Relaxed structures from a DFT study of these cases:
- rutile TiO2 with 2 Dy for Ti and 1 O vacancy in 12 formula units; lowest arrangement found, stress-free
- anatase TiO2 with 2 Dy for Ti and 1 O vacancy in 12 formula units; lowest arrangement found, stress-free
- α-PbO2-type TiO2 with 2 Dy for Ti and 1 O vacancy in 12 formula units; lowest arrangement found, stress-free

They can include metastable forms, forms that only their symmetry keeps from distorting, and reference structures, such as a clean host or a free molecule. Many lattices were held, and may come from another functional. Learned potentials proposed many of the starting structures, and made any amorphous part.

A crystal, started in the rutile structure (Dy2Ti10O23), loosely relaxed in PBEsol with the lattice free:
{"group": "Pm", "cell": {"a": 6.917, "b": 6.391, "c": 9.218, "beta": 90.2}, "sites": [["Dy", "1a", 0.4819, 0, 0.8365], ["Dy", "1b", 0.0151, 0.5, 0.8336], ["O", "1a", 0.1611, 0, 0.8286], ["O", "1a", 0.1904, 0, 0.1776], ["O", "1a", 0.1944, 0, 0.4975], ["O", "1a", 0.8001, 0, 0.8511], ["O", "1a", 0.8065, 0, 0.4888], ["O", "1a", 0.8066, 0, 0.1742], ["O", "1b", 0.3179, 0.5, 0.4969], ["O", "1b", 0.3354, 0.5, 0.8283], ["O", "1b", 0.6689, 0.5, 0.174], ["O", "1b", 0.689, 0.5, 0.832], ["O", "1b", 0.6985, 0.5, 0.4969], ["O", "2c", 0.0002, 0.3003, 0.6379], ["O", "2c", 0.0035, 0.3085, 0.3285], ["O", "2c", 0.4743, 0.2186, 0.0301], ["O", "2c", 0.4933, 0.1995, 0.3335], ["O", "2c", 0.5082, 0.205, 0.6422], ["O", "2c", 0.9956, 0.2998, 0.0303], ["Ti", "1a", 0.0308, 0, 0.6419], ["Ti", "1a", 0.4488, 0, 0.179], ["Ti", "1a", 0.5384, 0, 0.4942], ["Ti", "1a", 0.9707, 0, 0.9927], ["Ti", "1a", 0.9815, 0, 0.3183], ["Ti", "1b", 0.043, 0.5, 0.4927], ["Ti", "1b", 0.5029, 0.5, 0.6672], ["Ti", "1b", 0.5248, 0.5, 0.9831], ["Ti", "1b", 0.5294, 0.5, 0.3597], ["Ti", "1b", 0.9342, 0.5, 0.1741]]}

A crystal, started in the rutile structure (2 Dy, 23 O and 10 Ti atoms), loosely relaxed in PBEsol with the lattice free:
35
Lattice="4.5361 4.7251 0.2671 4.3771 -4.5625 -0.0228 -0.2338 -0.28 -9.3547" pbc="T T T"
O 2.807 -1.262 -9.238
O 5.653 1.431 -9.057
Ti 4.2 -0.003 -8.999
O 3.132 3.185 -9.037
Ti 2.25 -2.528 -7.988
O 3.511 -3.85 -7.933
O 5.14 -0.953 -7.695
O 0.823 -1.191 -7.576
Ti 6.515 -2.288 -7.489
O 3.411 0.829 -7.549
Ti -0.077 -0.133 -6.439
O 5.544 -3.23 -6.256
O 2.978 -1.708 -6.286
O 5.718 1.12 -6.185
O 7.324 -1.348 -6.033
Ti 4.204 -0.297 -6.021
O 0.835 -1.109 -4.853
O 3.334 0.792 -4.826
Ti 6.369 1.977 -4.814
O 3.467 -3.811 -4.746
O 4.945 -1.182 -4.486
Ti 6.53 -2.22 -4.439
Ti 0.056 -0.129 -3.462
O 5.609 1.216 -3.298
O 1.487 1.09 -3.097
O 3.124 3.153 -3.046
Dy 3.686 -0.117 -2.839
O 1.578 -1.324 -2.155
O 8 0.876 -1.653
Ti 6.262 1.507 -1.588
O 5.497 -0.434 -1.288
O 3.83 1.341 -1.232
Ti 6.891 -1.788 -1.1
Dy 0.733 -0.187 -0.268
O 5.929 -2.785 0.066

A crystal, started in the rutile structure (2 Dy, 23 O and 10 Ti atoms), relaxed in PBEsol with the lattice free:
35
Lattice="4.4852 4.4988 0.0035 4.8677 -4.8832 0.0045 -0.0084 0.0014 -9.2256" pbc="T T T"
Ti 4.878 -4.86 -9.144
Ti 4.859 -0.449 -9.03
O 5.092 3.418 -7.773
O 3.934 0.494 -7.665
Dy 6.83 2.025 -7.68
Dy 2.629 2.258 -7.689
O 5.682 -1.22 -7.608
O 8.457 0.463 -7.625
Ti 4.745 -0.33 -6.14
Ti 4.772 -4.742 -5.986
O 1.466 1.227 -5.997
O 3.33 -1.559 -5.926
O 5.983 1.073 -5.874
O 3.211 3.119 -5.776
O 5.632 -1.258 -4.58
O 0.963 -0.964 -4.582
O 3.791 0.636 -4.55
O 4.001 -3.962 -4.519
Ti 2.458 1.946 -4.535
Ti 6.675 2.263 -4.535
Ti 4.825 -0.393 -3.305
O 3.252 -1.506 -3.031
O 5.952 1.167 -3.032
O 1.444 1.274 -3.016
O 3.112 3.057 -3.018
Ti 9.184 -0.279 -2.937
O 3.965 -3.91 -1.581
Ti 6.779 -2.395 -1.6
O 5.477 -1.116 -1.61
Ti 6.689 2.243 -1.596
O 5.41 3.533 -1.543
O 7.941 -1.635 -0.346
O 5.874 1.067 -0.26
O 3.327 -1.457 -0.213
O 1.41 1.31 -0.166

A crystal, started in the rutile structure (2 Dy, 23 O and 10 Ti atoms), relaxed in r2SCAN+rVV10 with the lattice free:
35
Lattice="4.4905 4.5011 0.0038 4.8429 -4.8552 0.0095 -0.0134 0.0056 -9.2576" pbc="T T T"
Ti 0.008 0.022 -9.186
Ti 4.84 -0.419 -9.063
O 5.101 3.449 -7.789
O 3.9 0.49 -7.677
O 8.439 0.498 -7.652
Dy 6.841 2.075 -7.704
Dy 2.611 2.255 -7.713
O 5.651 -1.203 -7.64
Ti 4.735 -0.31 -6.153
Ti 4.741 -4.712 -6.005
O 1.451 1.233 -6.008
O 3.33 -1.55 -5.928
O 5.978 1.087 -5.91
O 3.202 3.128 -5.805
O 5.627 -1.242 -4.578
O 3.784 0.656 -4.57
Ti 2.445 1.97 -4.552
Ti 6.674 2.261 -4.551
O 5.443 3.537 -4.593
O 3.962 -3.93 -4.525
Ti 4.807 -0.377 -3.308
O 3.237 -1.489 -3.043
O 5.939 1.181 -3.04
O 1.442 1.276 -3.024
O 3.122 3.055 -3.027
Ti 9.164 -0.245 -2.947
O 3.925 -3.878 -1.59
Ti 6.775 -2.374 -1.6
O 5.474 -1.097 -1.613
Ti 6.695 2.244 -1.602
O 5.412 3.538 -1.547
O 7.931 -1.619 -0.334
O 3.317 -1.43 -0.227
O 5.857 1.092 -0.244
O 1.41 1.306 -0.175

A crystal, started in the rutile structure (2 Dy, 23 O and 10 Ti atoms), relaxed in LDA with the lattice free:
35
Lattice="4.4309 4.448 0.003 4.741 -4.7605 0.0282 -0.0302 0.0241 -9.1775" pbc="T T T"
Ti 4.839 -0.408 -8.956
Dy 2.697 2.208 -7.662
O 3.819 -3.766 -7.628
Dy 2.325 -2.053 -7.597
O 3.681 0.262 -7.582
O 4.842 3.437 -7.645
O 5.637 -1.183 -7.529
Ti 4.593 -4.572 -6.102
Ti 4.728 -0.317 -6.077
O 1.416 1.197 -5.99
O 5.846 1.154 -5.936
O 3.313 -1.54 -5.743
O 3.123 3.133 -5.743
O 5.564 -1.209 -4.514
O 8.237 0.594 -4.47
O 3.736 0.675 -4.53
Ti 2.382 1.964 -4.531
Ti 6.556 2.198 -4.474
O 5.337 3.505 -4.482
Ti 4.69 -0.354 -3.265
O 3.172 -1.463 -2.988
Ti 9.008 -0.241 -3.045
O 5.827 1.167 -2.963
O 1.396 1.254 -3.017
O 3.091 2.993 -2.994
Ti 6.644 -2.343 -1.573
O 5.395 -1.031 -1.578
O 3.835 -3.807 -1.547
Ti 6.586 2.231 -1.539
O 5.324 3.516 -1.478
O 7.773 -1.56 -0.33
O 3.319 -1.42 -0.281
O 1.431 1.275 -0.162
O 5.749 1.142 -0.105
Ti 4.648 -4.616 -0.043

A crystal, started in the columbite structure (Dy2Ti10O23), loosely relaxed in PBEsol with the lattice free:
{"group": "P-1", "cell": {"a": 6.821, "b": 6.972, "c": 8.791, "alpha": 95.63, "beta": 90.18, "gamma": 115.79}, "sites": [["Dy", "2i", 0.265, 0.2438, 0.993], ["O", "1d", 0.5, 0, 0], ["O", "2i", 0.0703, 0.8557, 0.9322], ["O", "2i", 0.0779, 0.4659, 0.3422], ["O", "2i", 0.1065, 0.8636, 0.4784], ["O", "2i", 0.1461, 0.1367, 0.75], ["O", "2i", 0.1599, 0.4821, 0.897], ["O", "2i", 0.2185, 0.8212, 0.2119], ["O", "2i", 0.2615, 0.2189, 0.2878], ["O", "2i", 0.3388, 0.464, 0.587], ["O", "2i", 0.3416, 0.8407, 0.7249], ["O", "2i", 0.427, 0.577, 0.1366], ["O", "2i", 0.4829, 0.8227, 0.4351], ["Ti", "2i", 0.0751, 0.3547, 0.6805], ["Ti", "2i", 0.0776, 0.8514, 0.6856], ["Ti", "2i", 0.243, 0.7501, 0.0115], ["Ti", "2i", 0.3908, 0.5423, 0.3439], ["Ti", "2i", 0.3962, 0.0521, 0.3628]]}

A crystal, started in the columbite structure (2 Dy, 23 O and 10 Ti atoms), loosely relaxed in PBEsol with the lattice free:
35
Lattice="4.7301 0.0277 -4.9431 4.7661 5.507 0.0014 4.6049 -5.3729 4.8592" pbc="T T T"
Ti 4.856 1.091 -3.699
Dy 7.026 4.094 -3.636
O 5.767 -0.589 -2.893
O 5.941 2.251 -2.709
O 3.532 0.508 -2.237
O 8.381 0.756 -2.163
O 8.271 3.359 -1.945
Ti 9.38 -0.918 -1.354
Ti 4.659 -0.957 -1.256
Dy 11.911 1.634 -1.337
Ti 7.136 1.766 -1.217
Ti 4.62 4.004 -1.098
O 10.559 -2.033 -0.597
O 5.929 -2.135 -0.443
O 5.785 0.693 -0.439
O 6.217 3.428 -0.413
O 10.512 0.458 -0.199
O 1.317 0.793 -0.181
O 13.076 -0.168 -0.133
O 3.654 2.38 0.169
O 8.222 -0.531 0.253
O 3.674 -0.583 0.367
O 8.189 -3.166 0.452
O 8.079 2.101 0.48
Ti 7.006 -1.645 1.047
Ti 9.486 1.096 1.093
Ti 2.358 -1.637 1.212
Ti 4.76 1.115 1.155
O 5.925 2.243 1.896
O 5.891 -3.321 1.983
O 5.863 -0.431 2.103
O 9.807 -0.272 2.359
O 3.448 -2.078 2.735
O 7.896 -2.044 2.709
Ti 6.967 -3.61 3.585

A crystal, started in the columbite structure (2 Dy, 23 O and 10 Ti atoms), relaxed in PBEsol with the lattice free:
35
Lattice="4.5296 -0.0959 -4.9174 4.544 5.4982 0.1207 4.8589 -5.6468 5.1104" pbc="T T T"
O 8.07 4.592 -4.456
Dy 4.687 1.018 -3.77
Ti 6.876 3.682 -3.32
O 5.719 -0.799 -2.728
O 6.166 2.042 -2.595
O 7.881 -2.335 -2.089
O 8.262 0.471 -1.859
O 3.567 0.551 -1.893
O 8.031 3.348 -1.798
Ti 4.712 -0.993 -1.095
Ti 11.542 1.617 -1.122
Ti 7.075 1.624 -1.05
Dy 9.414 -1.493 -0.774
O 1.113 0.402 -0.678
O 5.912 -2.134 -0.223
O 5.715 0.595 -0.213
O 5.792 3.278 -0.216
O 10.383 0.539 -0.059
O 11.006 -2.855 0.156
O 8.143 -3.265 0.29
O 3.619 -0.642 0.568
O 8.052 2.034 0.596
O 8.154 -0.652 0.798
Ti 7.079 -2.047 1.32
Ti 2.344 -1.856 1.331
Ti 9.182 0.857 1.415
Ti 4.921 0.501 1.57
O 6 -3.538 2.242
O 10.388 -0.907 2.244
O 5.897 1.973 2.224
O 5.886 -0.818 2.253
O 8.19 -2.38 2.998
O 8.265 0.562 3.133
Ti 7.079 -3.967 3.673
Ti 9.459 -1.287 4.04

A crystal, started in the columbite structure (2 Dy, 23 O and 10 Ti atoms), loosely relaxed in r2SCAN+rVV10 with the lattice free:
35
Lattice="4.5296 -0.0793 -4.926 4.557 5.5074 0.1141 4.8436 -5.6386 5.1242" pbc="T T T"
Dy 4.687 1.039 -3.763
Ti 6.893 3.706 -3.332
O 5.721 -0.783 -2.727
O 6.171 2.069 -2.601
O 7.878 -2.324 -2.098
O 8.256 0.492 -1.867
O 3.558 0.55 -1.899
O 8.046 3.363 -1.81
Ti 4.713 -0.989 -1.093
Ti 7.073 1.644 -1.053
Ti 11.537 1.647 -1.116
Dy 9.414 -1.472 -0.794
O 1.112 0.407 -0.669
O 5.907 -2.133 -0.225
O 5.712 0.604 -0.219
O 5.796 3.292 -0.224
O 10.388 0.561 -0.057
O 11.011 -2.823 0.156
O 8.13 -3.25 0.293
O 3.612 -0.628 0.568
O 8.056 2.049 0.593
O 12.922 -1.017 0.653
O 8.155 -0.634 0.788
Ti 7.084 -2.019 1.33
Ti 2.344 -1.85 1.334
Ti 9.186 0.875 1.424
Ti 4.916 0.528 1.565
O 5.887 -0.791 2.246
O 5.893 1.988 2.23
O 5.982 -3.513 2.258
O 10.388 -0.875 2.252
O 8.19 -2.372 2.992
O 8.262 0.568 3.138
Ti 7.06 -3.964 3.688
Ti 9.448 -1.261 4.043

A crystal, started in the columbite structure (2 Dy, 23 O and 10 Ti atoms), loosely relaxed in LDA with the lattice free:
35
Lattice="4.4938 -0.0848 -4.8817 4.5211 5.4427 0.1206 4.8027 -5.5628 5.068" pbc="T T T"
O 8.021 4.563 -4.421
Dy 4.663 1.023 -3.741
Ti 6.835 3.666 -3.291
O 5.675 -0.772 -2.708
O 6.118 2.046 -2.571
O 7.815 -2.3 -2.083
O 3.541 0.536 -1.889
O 8.196 0.472 -1.837
O 7.981 3.318 -1.788
Ti 4.67 -0.962 -1.096
Ti 11.444 1.629 -1.111
Ti 7.017 1.627 -1.03
Dy 9.326 -1.452 -0.778
O 1.113 0.399 -0.673
O 5.863 -2.115 -0.232
O 5.665 0.6 -0.213
O 5.76 3.252 -0.223
O 10.298 0.555 -0.056
O 10.921 -2.786 0.158
O 8.074 -3.206 0.275
O 3.583 -0.615 0.557
O 7.989 2.038 0.595
O 8.074 -0.617 0.787
Ti 7.008 -2.006 1.301
Ti 2.321 -1.833 1.301
Ti 9.115 0.86 1.42
Ti 4.868 0.516 1.557
O 5.933 -3.468 2.235
O 5.839 -0.789 2.234
O 10.287 -0.844 2.217
O 5.847 1.971 2.205
O 8.127 -2.338 2.962
O 8.207 0.547 3.124
Ti 7.015 -3.894 3.65
Ti 9.36 -1.232 3.991
